Relaxed structures from a DFT study of these cases:
- the reaction O-H* + Hf(NMe2)4 → O-Hf(NMe2)3* + HNMe2 (Hf(NMe2)4 = tetrakis(dimethylamido)hafnium) at a full inhibitor layer of bis(dimethylamino)dimethylsilane (bound by SiMe2(NMe2)2 + H* → SiC4H12N* + C2H7N; 2.1 per nm²), less one molecule per cell, on amorphous SiO2 with 4.1 OH per nm²
- tetrakis(dimethylamido)hafnium adsorbed on a full inhibitor layer of bis(dimethylamino)dimethylsilane (bound by SiMe2(NMe2)2 + H* → SiC4H12N* + C2H7N; 2.1 per nm²), less one molecule per cell, on amorphous SiO2 with 4.1 OH per nm²
- the reaction O-[C4H12NSi]* + Hf(NMe2)4 → O-Hf(NMe2)3* + [C4H12NSi]NMe2 (Hf(NMe2)4 = tetrakis(dimethylamido)hafnium) at a full inhibitor layer of bis(dimethylamino)dimethylsilane (bound by SiMe2(NMe2)2 + H* → SiC4H12N* + C2H7N; 2.1 per nm²), less one molecule per cell, on amorphous SiO2 with 4.1 OH per nm²
- the reaction O-H* + Hf(NMe2)4 → O-Hf(NMe2)3* + HNMe2 (Hf(NMe2)4 = tetrakis(dimethylamido)hafnium) at a full inhibitor layer of bis(dimethylamino)dimethylsilane (bound by SiMe2(NMe2)2 + H* → SiC4H12N* + C2H7N; 2.1 per nm²) on amorphous SiO2 with 4.1 OH per nm²
- tetrakis(dimethylamido)hafnium adsorbed on a full inhibitor layer of bis(dimethylamino)dimethylsilane (bound by SiMe2(NMe2)2 + H* → SiC4H12N* + C2H7N; 2.1 per nm²) on amorphous SiO2 with 4.1 OH per nm²
- the reaction O-[C4H12NSi]* + Hf(NMe2)4 → O-Hf(NMe2)3* + [C4H12NSi]NMe2 (Hf(NMe2)4 = tetrakis(dimethylamido)hafnium) at a full inhibitor layer of bis(dimethylamino)dimethylsilane (bound by SiMe2(NMe2)2 + H* → SiC4H12N* + C2H7N; 2.1 per nm²) on amorphous SiO2 with 4.1 OH per nm²

They can include metastable forms and reference structures, such as a clean host or a free molecule. Learned potentials proposed many of the starting structures, and made any amorphous part.

A slab (C16H58HfN6O60Si31), relaxed in r2SCAN+rVV10 with the first 34 atoms held:
172
Lattice="12.0481 0 0 -0.1842 12.0409 0 0 0 30" pbc="T T F"
H 6.495 8.504 6
H 1.397 2.37 6.221
H 5.891 4.253 6.189
H 11.44 11.547 6.236
O 0.269 11.591 6.618
O 0.771 2.226 6.933
O 8.161 3.645 7.092
H 10.633 4.226 7.212
Si 6.606 3.958 7.436
Si 6.571 8.685 7.449
Si 0.771 0.764 7.654
O 7.192 10.182 7.744
H 2.94 4.14 7.884
Si 9.444 3.98 8.027
O 5.941 2.668 8.148
O 7.549 7.546 8.092
O 5.076 8.57 8.086
O 2.237 0.405 8.21
O 6.488 5.182 8.481
O 9.145 0.083 8.704
O 11.695 0.874 8.784
O 9.067 5.368 8.81
O 3.884 10.753 8.875
O 9.703 2.679 8.951
Si 7.654 6.183 8.968
Si 7.948 10.878 9.001
Si 3.326 0.06 9.346
Si 10.2 1.178 9.301
Si 4.285 9.267 9.312
O 8.806 9.659 9.647
O 2.968 8.441 9.835
O 6.863 11.426 10.101
O 5.329 9.28 10.562
O 2.308 11.819 10.685
Si 3.022 4.295 9.329
O 3.017 5.89 9.464
O 4.472 1.164 9.661
Si 5.365 2.513 9.662
O 4.392 3.748 9.991
O 1.816 3.581 10.144
O 7.32 6.453 10.526
Si 2.846 7.021 10.574
O 6.561 2.626 10.764
O 10.342 1.082 10.9
Si 9.184 9.487 11.226
O 1.397 6.785 11.269
O 11.743 3.263 11.528
O 10.653 10.036 11.533
O 4.129 7.033 11.582
Si 1.313 3.305 11.661
O 9.007 7.972 11.736
Si 7.085 11.495 11.707
O 9.063 3.166 11.834
Si 10.487 2.332 11.918
Si 4.967 8.4 11.916
O 7.966 0.861 12.03
Si 7.599 2.424 11.989
Si 7.665 7.091 11.966
Si 2.003 0.278 12.142
O 8.137 10.349 12.107
O 1.964 1.914 12.216
O 0.317 11.807 12.365
O 6.401 7.964 12.517
O 1.709 4.573 12.624
Si 1.164 6.114 12.735
O 5.834 11.369 12.721
Si 11.396 10.622 12.846
O 3.993 9.257 12.868
O 7.962 5.979 13.079
O 11.707 6.1 13.347
O 2.741 11.602 13.267
O 10.771 1.833 13.409
O 0.197 9.361 13.4
O 7.047 2.797 13.46
H 9.287 3.876 13.582
O 1.929 7.181 13.707
H 4.958 5.756 13.897
O 10.344 11.287 13.906
Si 3.37 10.273 13.966
Si 1.13 8.458 14.373
H 8.003 10.465 14.446
Si 5.935 11.35 14.381
Si 10.292 0.759 14.531
O 9.273 4.217 14.487
Si 8.562 5.679 14.555
O 8.724 1.082 14.78
Si 7.339 1.936 14.844
H 4.793 4.227 14.756
O 6.178 0.817 14.929
C 4.716 5.311 14.866
Si 11.311 6.423 14.922
O 2.288 9.465 14.876
O 7.145 10.408 14.879
O 4.557 10.73 14.942
H 1.046 2.628 14.994
O 9.726 6.749 14.959
H 3.677 5.571 15.082
H 2.391 3.736 15.288
O 0.109 7.745 15.416
H 6.074 8.307 15.39
O 7.435 5.646 15.691
C 1.622 3.134 15.773
O 11.165 0.875 15.862
O 11.679 5.183 15.855
H 7.44 3.777 16.111
H 9.868 10.103 16.08
O 7.182 2.845 16.152
Si 5.852 5.983 16.166
C 5.735 7.82 16.306
H 11.206 1.733 16.386
H 2.124 2.359 16.358
H 4.701 8.126 16.487
H 1.704 10.934 16.681
Si 0.481 4.162 16.813
H 8.759 8.971 16.884
H 4.206 3.779 17.023
H 9.649 4.143 16.99
H 10.512 8.764 17.018
C 9.709 9.515 16.995
H 6.343 8.226 17.118
H 8.994 0.005 17.364
N 11.364 3.048 17.513
H 0.419 11.774 17.54
H 2.206 5.726 17.624
H 2.494 8.739 17.563
N 5.597 5.212 17.668
C 1.328 11.185 17.681
H 9.326 2.589 17.765
C 9.985 3.463 17.769
C 4.833 4 17.886
H 5.484 3.134 18.055
C 1.359 5.203 18.079
H 7.703 10.891 18.116
N 9.738 10.336 18.19
C 8.704 11.34 18.202
H 2.089 11.826 18.158
H 0.864 1.963 18.466
H 0.686 5.963 18.485
N 1.055 10.001 18.472
C 11.879 2.267 18.643
H 7.005 6.463 18.609
C 2.2 9.121 18.553
H 9.882 3.961 18.741
H 9.55 7.181 18.667
H 11.283 1.357 18.776
H 4.18 4.116 18.76
C 6.454 5.539 18.793
H 1.751 4.612 18.909
H 7.19 4.743 18.986
H 3.079 9.635 18.971
H 8.742 11.912 19.133
H 1.98 8.258 19.187
H 10.575 5.903 19.338
Hf 11.288 9.784 19.37
H 11.841 2.839 19.58
C 10.077 6.858 19.568
H 5.865 5.676 19.708
N 11.027 7.854 20
H 9.321 6.642 20.341
H 1.224 0.062 20.668
H 0.32 6.512 20.951
N 11.319 11.03 20.976
C 11.773 7.415 21.163
C 0.234 12.017 21.401
H 12.004 0.968 21.52
H 0.418 8.194 21.497
H 9.502 10.145 21.572
C 10.217 10.905 21.911
H 11.112 7.178 22.011
H 9.662 11.85 22.018
H 0.687 11.759 22.371
H 10.559 10.609 22.915

A slab (C16H58HfN6O60Si31), relaxed in r2SCAN+rVV10 with the first 34 atoms held:
172
Lattice="12.0481 0 0 -0.1842 12.0409 0 0 0 30" pbc="T T F"
H 6.495 8.504 6
H 1.397 2.37 6.221
H 5.891 4.253 6.189
H 11.44 11.547 6.236
O 0.269 11.591 6.618
O 0.771 2.226 6.933
O 8.161 3.645 7.092
H 10.633 4.226 7.212
Si 6.606 3.958 7.436
Si 6.571 8.685 7.449
Si 0.771 0.764 7.654
O 7.192 10.182 7.744
H 2.94 4.14 7.884
Si 9.444 3.98 8.027
O 5.941 2.668 8.148
O 7.549 7.546 8.092
O 5.076 8.57 8.086
O 2.237 0.405 8.21
O 6.488 5.182 8.481
O 9.145 0.083 8.704
O 11.695 0.874 8.784
O 9.067 5.368 8.81
O 3.884 10.753 8.875
O 9.703 2.679 8.951
Si 7.654 6.183 8.968
Si 7.948 10.878 9.001
Si 3.326 0.06 9.346
Si 10.2 1.178 9.301
Si 4.285 9.267 9.312
O 8.806 9.659 9.647
O 2.968 8.441 9.835
O 6.863 11.426 10.101
O 5.329 9.28 10.562
O 2.308 11.819 10.685
Si 3.022 4.296 9.329
O 3.016 5.891 9.465
O 4.472 1.165 9.661
Si 5.365 2.515 9.661
O 4.391 3.75 9.991
O 1.817 3.58 10.144
O 7.324 6.45 10.528
Si 2.847 7.022 10.575
O 6.561 2.634 10.763
O 10.343 1.08 10.899
Si 9.184 9.487 11.226
O 1.398 6.786 11.271
O 11.747 3.261 11.531
O 10.657 10.03 11.529
O 4.127 7.037 11.584
Si 1.317 3.305 11.663
O 9.008 7.972 11.738
Si 7.086 11.497 11.707
O 9.068 3.17 11.824
Si 10.489 2.331 11.914
Si 4.967 8.403 11.92
O 7.961 0.867 12.025
Si 7.603 2.432 11.983
Si 7.669 7.087 11.97
Si 2.002 0.278 12.141
O 8.142 10.354 12.107
O 1.967 1.914 12.219
O 0.314 11.81 12.359
O 6.403 7.962 12.515
O 1.715 4.574 12.625
Si 1.17 6.114 12.737
O 5.833 11.367 12.717
Si 11.401 10.618 12.839
O 3.996 9.256 12.881
O 7.968 5.978 13.086
O 2.734 11.599 13.267
O 10.761 1.83 13.406
O 11.714 6.093 13.351
O 0.209 9.362 13.393
O 7.062 2.811 13.457
H 9.308 3.863 13.586
H 5.166 5.625 13.713
O 1.935 7.185 13.708
O 10.351 11.28 13.903
Si 3.364 10.274 13.975
Si 1.134 8.461 14.375
Si 5.925 11.365 14.376
Si 10.282 0.75 14.521
O 9.287 4.203 14.491
H 8.001 10.504 14.49
H 4.839 4.161 14.625
Si 8.568 5.66 14.56
C 4.805 5.251 14.674
O 8.708 1.048 14.754
Si 7.347 1.937 14.833
H 3.763 5.564 14.769
O 6.159 0.842 14.903
Si 11.321 6.415 14.926
O 2.283 9.474 14.894
O 7.131 10.427 14.893
O 4.55 10.747 14.946
H 1.117 2.619 15.028
O 9.733 6.727 14.967
H 5.974 8.238 15.189
H 2.411 3.782 15.342
O 0.11 7.744 15.411
O 7.435 5.613 15.696
C 1.66 3.147 15.815
O 11.136 0.885 15.861
O 11.709 5.185 15.865
H 7.49 3.763 16.118
Si 5.82 5.958 16.058
H 10.006 10.136 16.092
O 7.231 2.831 16.156
C 5.707 7.799 16.152
H 11.13 1.753 16.369
H 2.19 2.399 16.409
H 4.695 8.126 16.403
H 4.577 3.475 16.757
Si 0.482 4.149 16.833
H 10.157 8.513 16.776
H 6.391 8.234 16.884
H 8.676 9.449 17.032
C 9.771 9.52 16.97
H 7.142 0.047 17.19
H 9.694 4.323 17.177
H -0.062 11.017 17.276
N 11.337 3.047 17.505
N 5.38 5.252 17.549
C 4.832 3.919 17.717
H 2.11 5.775 17.733
C 10.057 3.624 17.928
H 0.249 9.386 17.903
H 9.311 2.832 18.043
H 5.424 10.384 18.035
H 8.602 0.44 18.1
C 11.746 10.321 18.093
C 7.541 0.172 18.206
H 0.758 1.708 18.227
H 5.549 3.248 18.207
C 1.303 5.167 18.154
N 10.324 10.089 18.186
H 3.926 3.956 18.334
C 11.854 2.141 18.54
H 0.581 5.846 18.616
H 7.026 1.035 18.656
H 11.154 1.312 18.693
H 6.181 6.841 18.683
C 5.729 5.857 18.821
H 10.144 4.153 18.887
H 1.734 4.548 18.943
H 9.931 7.286 18.909
C 5.832 10.561 19.043
H 0.073 10.749 19.026
N 7.205 11.005 18.992
H 6.443 5.233 19.376
H 11.996 2.652 19.501
H 4.838 5.979 19.452
H 8.582 6.304 19.506
H 5.18 11.303 19.528
H 5.752 9.626 19.604
Hf 8.952 10.202 19.661
C 9.322 7.068 19.79
N 8.692 8.274 20.278
H 9.977 6.612 20.55
H 8.688 1.017 20.913
H 7.034 7.347 21.225
N 9.713 11.364 21.155
C 7.87 8.028 21.445
C 9.501 0.655 21.548
H 10.336 1.369 21.469
H 11.069 9.841 21.667
H 7.437 8.964 21.819
H 11.696 11.481 21.897
C 10.793 10.855 21.975
H 8.447 7.583 22.27
H 9.15 0.688 22.591
H 10.517 10.813 23.04

A slab (C16H58HfN6O60Si31), relaxed in r2SCAN+rVV10 with the first 34 atoms held:
172
Lattice="12.0481 0 0 -0.1842 12.0409 0 0 0 30" pbc="T T F"
H 6.495 8.504 6
H 1.397 2.37 6.221
H 5.891 4.253 6.189
H 11.44 11.547 6.236
O 0.269 11.591 6.618
O 0.771 2.226 6.933
O 8.161 3.645 7.092
H 10.633 4.226 7.212
Si 6.606 3.958 7.436
Si 6.571 8.685 7.449
Si 0.771 0.764 7.654
O 7.192 10.182 7.744
H 2.94 4.14 7.884
Si 9.444 3.98 8.027
O 5.941 2.668 8.148
O 7.549 7.546 8.092
O 5.076 8.57 8.086
O 2.237 0.405 8.21
O 6.488 5.182 8.481
O 9.145 0.083 8.704
O 11.695 0.874 8.784
O 9.067 5.368 8.81
O 3.884 10.753 8.875
O 9.703 2.679 8.951
Si 7.654 6.183 8.968
Si 7.948 10.878 9.001
Si 3.326 0.06 9.346
Si 10.2 1.178 9.301
Si 4.285 9.267 9.312
O 8.806 9.659 9.647
O 2.968 8.441 9.835
O 6.863 11.426 10.101
O 5.329 9.28 10.562
O 2.308 11.819 10.685
Si 3.023 4.294 9.329
O 3.015 5.889 9.467
O 4.472 1.164 9.661
Si 5.366 2.512 9.664
O 4.393 3.748 9.991
O 1.816 3.578 10.14
O 7.318 6.456 10.523
Si 2.847 7.023 10.574
O 6.554 2.615 10.777
O 10.339 1.078 10.899
Si 9.187 9.484 11.223
O 1.394 6.797 11.264
O 11.734 3.264 11.515
O 10.653 10.044 11.527
O 4.127 7.033 11.584
Si 1.304 3.307 11.655
O 9.014 7.969 11.733
Si 7.087 11.487 11.709
O 9.053 3.163 11.83
Si 10.479 2.333 11.909
Si 4.968 8.398 11.917
O 7.97 0.85 12.039
Si 7.596 2.412 12
Si 7.668 7.09 11.963
Si 2.005 0.281 12.143
O 8.139 10.341 12.109
O 1.958 1.919 12.217
O 0.321 11.81 12.37
O 6.405 7.965 12.515
O 1.691 4.58 12.616
Si 1.153 6.122 12.724
O 5.846 11.352 12.734
Si 11.398 10.623 12.842
O 3.989 9.258 12.865
O 7.978 5.972 13.065
O 11.69 6.127 13.323
O 2.75 11.61 13.267
O 10.761 1.835 13.396
O 0.201 9.357 13.38
O 7.056 2.767 13.48
H 9.295 3.858 13.587
O 1.923 7.177 13.708
O 10.35 11.281 13.913
Si 3.368 10.273 13.966
Si 1.129 8.461 14.363
H 7.985 10.371 14.425
Si 5.949 11.313 14.393
Si 10.32 0.762 14.531
O 9.277 4.21 14.487
Si 8.566 5.667 14.542
O 8.759 1.082 14.832
Si 7.359 1.918 14.871
Si 11.308 6.434 14.903
O 2.274 9.479 14.876
O 7.138 10.333 14.884
O 4.559 10.712 14.949
O 6.224 0.769 14.96
O 9.72 6.745 14.963
H 1.448 2.731 15.076
H 5.271 7.797 15.116
H 4.463 6.234 15.221
H 2.527 4.115 15.284
O 0.098 7.758 15.404
O 7.407 5.627 15.647
O 11.259 0.89 15.814
C 1.9 3.396 15.818
O 11.707 5.183 15.809
C 4.94 7.02 15.811
H 7.281 3.81 16.058
O 7.186 2.85 16.163
H 11.335 1.76 16.323
H 2.561 2.793 16.445
H 10.982 10.466 16.433
H 4.188 7.468 16.466
H 7.566 8.586 16.679
Si 0.582 4.257 16.797
Si 6.422 6.426 16.754
H 9.933 9.143 17.001
H 9.766 4.07 17.063
H 4.099 4.846 17.193
H 1.195 11.292 17.204
C 10.734 9.835 17.297
N 11.555 3.026 17.442
C 7.446 7.809 17.438
H 2.705 10.376 17.384
H 9.445 0.078 17.502
H 11.621 9.209 17.496
H 5.069 3.435 17.657
H 1.924 6.122 17.688
H 8.443 7.468 17.723
C 10.208 3.448 17.841
H 2.811 0.019 17.912
C 4.812 4.469 17.926
C 2.051 11.12 17.862
H 9.569 2.568 17.968
N 5.986 5.32 17.978
C 1.245 5.381 18.12
H 8.313 10.743 18.081
H 1.117 1.877 18.194
H 6.977 8.265 18.313
C 9.174 11.385 18.317
C 0.112 2.186 18.486
N 10.383 10.615 18.471
H 11.565 1.276 18.622
H 0.43 5.932 18.596
H 7.301 3.857 18.77
H 10.214 4.005 18.789
H 4.311 4.454 18.903
H 1.793 4.845 18.898
C 6.947 4.878 18.974
H 7.814 5.541 18.997
N 1.618 10.697 19.176
H 8.955 11.925 19.241
H 0.167 2.707 19.451
H 9.644 8.055 19.608
H 10.58 6.55 19.724
H 3.426 9.727 19.736
Hf 11.795 10.238 19.853
H 6.496 4.882 19.974
C 2.738 10.518 20.076
C 10.351 7.504 20.233
H 3.329 11.442 20.176
N 11.536 8.295 20.472
H 0.775 6.654 20.877
H 1.073 0.806 21.004
H 2.394 10.248 21.081
H 9.836 7.24 21.172
C 0.427 7.599 21.325
H 1.314 8.211 21.515
N 11.49 11.411 21.491
C 0.348 0.587 21.792
H 11.72 1.452 21.88
H -0.019 7.35 22.302
H 10.048 10.127 22.318
C 10.557 11.069 22.544
H 0.897 0.511 22.745
H 9.787 11.845 22.676
H 11.065 10.949 23.514

A slab (C8H34N2O60Si31), relaxed in r2SCAN+rVV10 with the first 34 atoms held:
135
Lattice="12.0481 0 0 -0.1842 12.0409 0 0 0 27.5" pbc="T T F"
H 6.495 8.504 6
H 1.397 2.37 6.221
H 5.891 4.253 6.189
H 11.44 11.547 6.235
O 0.269 11.591 6.618
O 0.771 2.226 6.933
O 8.161 3.645 7.092
H 10.633 4.226 7.212
Si 6.606 3.958 7.436
Si 6.571 8.685 7.449
Si 0.771 0.764 7.654
O 7.192 10.182 7.743
H 2.94 4.14 7.884
Si 9.444 3.98 8.027
O 5.941 2.668 8.148
O 7.549 7.546 8.092
O 5.076 8.57 8.086
O 2.237 0.405 8.21
O 6.488 5.182 8.481
O 9.145 0.083 8.704
O 11.695 0.874 8.784
O 9.067 5.368 8.81
O 3.884 10.753 8.875
O 9.703 2.679 8.951
Si 7.654 6.183 8.968
Si 7.948 10.878 9
Si 3.326 0.06 9.347
Si 10.2 1.178 9.301
Si 4.285 9.267 9.312
O 8.806 9.659 9.647
O 2.968 8.441 9.835
O 6.863 11.426 10.101
O 5.329 9.28 10.562
O 2.308 11.819 10.685
Si 3.018 4.295 9.33
O 3.01 5.889 9.472
O 4.473 1.164 9.662
Si 5.365 2.515 9.663
O 4.388 3.748 9.991
O 1.811 3.581 10.144
O 7.318 6.455 10.525
Si 2.847 7.024 10.578
O 6.557 2.633 10.772
O 10.342 1.075 10.899
Si 9.186 9.486 11.224
O 1.401 6.801 11.282
O 11.742 3.254 11.54
O 10.658 10.032 11.522
O 4.13 7.036 11.584
Si 1.312 3.306 11.663
O 9.007 7.972 11.737
Si 7.086 11.492 11.707
O 9.068 3.159 11.838
Si 10.489 2.317 11.924
Si 4.967 8.404 11.92
O 7.963 0.86 12.022
Si 7.601 2.423 11.992
Si 7.666 7.09 11.965
Si 2.004 0.28 12.141
O 8.143 10.351 12.109
O 1.97 1.917 12.217
O 0.316 11.813 12.357
O 6.402 7.964 12.518
O 1.703 4.579 12.622
Si 1.164 6.121 12.742
O 5.838 11.364 12.725
Si 11.413 10.61 12.831
O 3.991 9.257 12.876
O 7.967 5.972 13.071
O 11.704 6.118 13.346
O 2.738 11.604 13.268
O 10.769 1.802 13.409
O 0.24 9.354 13.351
O 7.063 2.787 13.472
H 9.305 3.863 13.57
O 1.933 7.172 13.732
H 5.003 5.672 13.804
O 10.368 11.246 13.915
Si 3.365 10.276 13.973
Si 1.136 8.466 14.37
H 7.982 10.415 14.416
Si 5.936 11.342 14.385
Si 10.298 0.718 14.526
O 9.311 4.215 14.471
Si 8.573 5.662 14.543
H 4.811 4.148 14.665
O 8.725 1.026 14.758
Si 7.363 1.909 14.846
C 4.734 5.232 14.768
O 6.184 0.809 14.938
H 0.985 2.636 14.88
Si 11.308 6.448 14.919
O 2.282 9.479 14.893
O 7.14 10.391 14.881
O 4.554 10.735 14.946
H 3.691 5.496 14.956
O 9.718 6.743 14.966
H 2.362 3.71 15.142
H 6.03 8.242 15.334
O 0.084 7.786 15.402
C 1.598 3.116 15.646
O 7.434 5.6 15.668
O 11.157 0.854 15.863
O 11.711 5.222 15.856
H 7.48 3.756 16.101
Si 5.834 5.911 16.097
H 2.106 2.322 16.198
O 7.265 2.815 16.163
C 5.689 7.745 16.244
H 11.172 1.729 16.354
H 4.65 8.037 16.417
Si 0.518 4.145 16.744
H 4.139 3.723 16.929
H 9.706 4.253 17.097
H 6.286 8.153 17.062
N 11.393 3.055 17.466
N 5.56 5.121 17.586
H 2.238 5.713 17.586
C 4.803 3.9 17.775
H 5.456 3.026 17.879
C 10.095 3.596 17.872
H 9.381 2.781 18.012
C 1.444 5.109 18.034
H 0.867 1.796 18.216
C 11.944 2.192 18.517
H 6.999 6.324 18.541
H 0.766 5.788 18.557
H 11.279 1.34 18.681
H 4.186 3.977 18.677
C 6.426 5.411 18.713
H 10.161 4.161 18.813
H 1.911 4.459 18.776
H 7.141 4.595 18.891
H 0.014 2.726 19.468
H 5.842 5.548 19.632

A slab (C16H58HfN6O60Si31), relaxed in r2SCAN+rVV10 with the first 34 atoms held:
172
Lattice="12.0481 0 0 -0.1842 12.0409 0 0 0 30" pbc="T T F"
H 6.495 8.504 6
H 1.397 2.37 6.221
H 5.891 4.253 6.189
H 11.44 11.547 6.236
O 0.269 11.591 6.618
O 0.771 2.226 6.933
O 8.161 3.645 7.092
H 10.633 4.226 7.212
Si 6.606 3.958 7.436
Si 6.571 8.685 7.449
Si 0.771 0.764 7.654
O 7.192 10.182 7.744
H 2.94 4.14 7.884
Si 9.444 3.98 8.027
O 5.941 2.668 8.148
O 7.549 7.546 8.092
O 5.076 8.57 8.086
O 2.237 0.405 8.21
O 6.488 5.182 8.481
O 9.145 0.083 8.704
O 11.695 0.874 8.784
O 9.067 5.368 8.81
O 3.884 10.753 8.875
O 9.703 2.679 8.951
Si 7.654 6.183 8.968
Si 7.948 10.878 9.001
Si 3.326 0.06 9.346
Si 10.2 1.178 9.301
Si 4.285 9.267 9.312
O 8.806 9.659 9.647
O 2.968 8.441 9.835
O 6.863 11.426 10.101
O 5.329 9.28 10.562
O 2.308 11.819 10.685
Si 3.018 4.3 9.335
O 3.012 5.895 9.477
O 4.475 1.164 9.664
Si 5.371 2.515 9.666
O 4.389 3.746 9.992
O 1.809 3.609 10.168
O 7.325 6.459 10.526
Si 2.843 7.026 10.587
O 6.57 2.638 10.77
O 10.347 1.075 10.901
Si 9.189 9.488 11.219
O 1.405 6.793 11.308
O 10.664 10.045 11.474
O 11.755 3.236 11.576
O 4.127 7.039 11.594
Si 1.321 3.318 11.688
O 9.015 7.978 11.744
Si 7.09 11.495 11.702
O 9.09 3.149 11.862
Si 4.971 8.404 11.918
O 7.971 0.858 12.014
Si 10.503 2.292 11.959
Si 7.617 2.424 11.992
Si 7.673 7.091 11.969
Si 2.011 0.306 12.132
O 8.146 10.352 12.108
O 2.01 1.938 12.224
O 0.31 11.87 12.328
O 6.406 7.967 12.517
O 1.699 4.583 12.665
O 5.831 11.37 12.707
Si 1.167 6.125 12.777
Si 11.424 10.641 12.769
O 3.989 9.265 12.866
O 7.975 5.975 13.076
O 0.328 9.408 13.227
O 2.739 11.628 13.265
O 10.784 1.771 13.443
O 11.716 6.136 13.408
O 7.072 2.777 13.47
H 9.354 3.885 13.622
O 1.936 7.199 13.747
H 4.88 5.532 13.866
O 10.374 11.217 13.872
Si 3.377 10.299 13.951
Si 1.147 8.526 14.306
H 7.964 10.381 14.308
Si 5.943 11.34 14.364
O 9.339 4.258 14.513
Si 10.305 0.681 14.562
Si 8.581 5.695 14.557
O 8.723 1.011 14.745
H 5.148 3.982 14.656
Si 7.367 1.893 14.841
C 4.805 5.003 14.822
O 7.149 10.375 14.824
O 6.182 0.796 14.932
O 2.278 9.528 14.881
O 4.56 10.737 14.938
Si 11.298 6.568 14.952
O 9.702 6.813 14.957
H 3.749 4.965 15.088
H 5.915 8.147 15.155
O 0.021 7.977 15.333
O 7.451 5.657 15.685
O 11.099 0.757 15.921
O 11.769 5.483 16.028
O 7.197 2.806 16.143
H 7.592 3.686 16.146
Si 5.838 5.876 16.096
H 2.624 6.402 16.071
C 5.582 7.71 16.098
H 4.528 7.961 16.237
H 0.422 10.769 16.205
H 1.528 0.846 16.295
H 8.655 9.237 16.397
H 1.962 3.342 16.459
H 10.142 2.968 16.709
H 2.619 11.688 16.656
H 6.149 8.211 16.887
C 1.862 0.088 17
H 10.322 9.365 16.961
H 4.415 3.589 17.077
C 2.246 6.416 17.094
N 0.626 11.104 17.144
H 0.438 2.873 17.221
C 1.299 3.537 17.308
Si 0.76 5.313 17.305
H 1.997 7.447 17.343
C 9.274 9.497 17.264
H 6.951 10.809 17.336
H 2.042 9.569 17.501
N 5.621 5.205 17.652
H 3.073 6.106 17.74
N 9.023 10.846 17.729
C 9.892 3.089 17.762
H 8.869 3.484 17.833
H 10.169 6.391 17.811
Hf 10.774 0.056 17.868
C 1.128 9.976 17.942
H 2.038 0.554 17.971
C 4.943 3.963 17.952
H 0.374 9.19 18.003
H 9.071 8.753 18.051
C 7.651 11.036 18.149
H 1.849 3.279 18.216
H 10.555 3.851 18.191
H 5.648 3.184 18.271
H 7.677 0.028 18.461
N 10.006 1.842 18.491
H 6.9 6.637 18.511
N 11.948 5.753 18.721
H 4.21 4.109 18.759
C 6.38 5.715 18.777
C 10.65 6.38 18.79
H 1.339 10.329 18.949
H 7.399 10.375 18.994
H 7.137 4.99 19.112
H 10.72 7.417 19.151
H 9.984 5.837 19.476
H 5.726 5.931 19.632
N 11.313 11.612 19.755
H 0.587 1.333 19.851
C 9.562 2.058 19.857
H 8.513 2.391 19.875
H 1.556 5.23 19.904
C 0.569 5.69 20.002
H 10.246 9.835 20.049
C 0.406 0.417 20.427
H 9.643 1.144 20.446
H 10.154 2.845 20.354
H 0.712 6.69 20.438
C 10.994 10.453 20.551
H 1.197 11.964 20.59
H -0.004 5.092 20.724
H 11.877 9.817 20.75
H 0.046 0.729 21.421
H 10.588 10.734 21.537
